Relaxed structures from a DFT study of the reaction Ru(EtCp)(dmpd)* → Ru(cyclo[C(CHCH3)CHCHCHCH])(dmpd)* + H* on Ru(0001) precovered with 10.1 H per nm²

They can include metastable forms and reference structures, such as a clean host or a free molecule. Learned potentials proposed many of the starting structures, and made any amorphous part.

A slab (H16Ru100), relaxed in rev-vdW-DF2 with the first 50 atoms held:
116
Lattice="13.5531 0 0 -6.7765 11.7373 0 0 0 27.5" pbc="T T F"
Ru 0 1.565 6
Ru 2.711 1.565 6
Ru 5.421 1.565 6
Ru 8.132 1.565 6
Ru 10.842 1.565 6
Ru -1.355 3.912 6
Ru 1.355 3.912 6
Ru 4.066 3.912 6
Ru 6.777 3.912 6
Ru 9.487 3.912 6
Ru -2.711 6.26 6
Ru 0 6.26 6
Ru 2.711 6.26 6
Ru 5.421 6.26 6
Ru 8.132 6.26 6
Ru -4.066 8.607 6
Ru -1.355 8.607 6
Ru 1.355 8.607 6
Ru 4.066 8.607 6
Ru 6.776 8.607 6
Ru -5.421 10.955 6
Ru -2.711 10.955 6
Ru 0 10.955 6
Ru 2.711 10.955 6
Ru 5.421 10.955 6
Ru 1.355 0.782 8.138
Ru 4.066 0.782 8.138
Ru 6.777 0.782 8.138
Ru 9.487 0.782 8.138
Ru 12.198 0.782 8.138
Ru 0 3.13 8.138
Ru 2.711 3.13 8.138
Ru 5.421 3.13 8.138
Ru 8.132 3.13 8.138
Ru 10.843 3.13 8.138
Ru -1.355 5.477 8.138
Ru 1.355 5.477 8.138
Ru 4.066 5.477 8.138
Ru 6.777 5.477 8.138
Ru 9.487 5.477 8.138
Ru -2.711 7.825 8.138
Ru 0 7.825 8.138
Ru 2.711 7.825 8.138
Ru 5.421 7.825 8.138
Ru 8.132 7.825 8.138
Ru -4.066 10.172 8.138
Ru -1.355 10.172 8.138
Ru 1.355 10.172 8.138
Ru 4.066 10.172 8.138
Ru 6.777 10.172 8.138
Ru -0.001 1.563 10.261
Ru 2.712 1.565 10.261
Ru 5.423 1.568 10.252
Ru 8.135 1.563 10.264
Ru 10.844 1.564 10.267
Ru -1.356 3.912 10.265
Ru 1.357 3.908 10.26
Ru 4.073 3.917 10.26
Ru 6.772 3.916 10.255
Ru 9.485 3.914 10.273
Ru -2.712 6.258 10.264
Ru 0.004 6.26 10.27
Ru 2.715 6.261 10.252
Ru 5.424 6.263 10.265
Ru 8.127 6.266 10.262
Ru -4.067 8.606 10.258
Ru -1.354 8.607 10.276
Ru 1.36 8.605 10.269
Ru 4.072 8.607 10.255
Ru 6.78 8.603 10.26
Ru -5.426 10.954 10.263
Ru -2.713 10.958 10.265
Ru 0.005 10.952 10.263
Ru 2.716 10.953 10.267
Ru 5.426 10.953 10.263
Ru 8.115 3.152 12.336
Ru 4.072 5.489 12.345
Ru 6.791 5.479 12.319
Ru 9.452 5.496 12.346
Ru 5.437 7.819 12.323
Ru 8.125 7.824 12.324
Ru 6.776 10.132 12.346
Ru 1.382 0.775 12.387
Ru 4.089 0.775 12.36
Ru 6.758 0.789 12.356
Ru 9.465 0.792 12.393
Ru 12.198 0.758 12.393
Ru 0.022 3.142 12.386
Ru 2.717 3.149 12.361
Ru 5.434 3.133 12.378
Ru 10.821 3.142 12.396
Ru -1.375 5.492 12.394
Ru 1.376 5.482 12.358
Ru -2.742 7.819 12.364
Ru 0.003 7.828 12.394
Ru 2.748 7.804 12.359
Ru 4.089 10.145 12.366
Ru -4.061 10.158 12.358
Ru -1.355 10.176 12.36
Ru 1.338 10.182 12.39
H 8.117 0.015 13.438
H -1.353 2.346 13.403
H 1.374 2.355 13.431
H 9.466 2.363 13.429
H 4.105 3.947 13.429
H 0.013 4.694 13.414
H 10.815 4.713 13.426
H -1.379 7.034 13.427
H 1.406 7.016 13.423
H -2.757 9.378 13.427
H -0.002 9.406 13.439
H 2.753 9.36 13.409
H -4.069 11.734 13.431
H 4.076 11.723 13.415
H 6.787 11.714 13.41
H 5.453 1.579 13.455
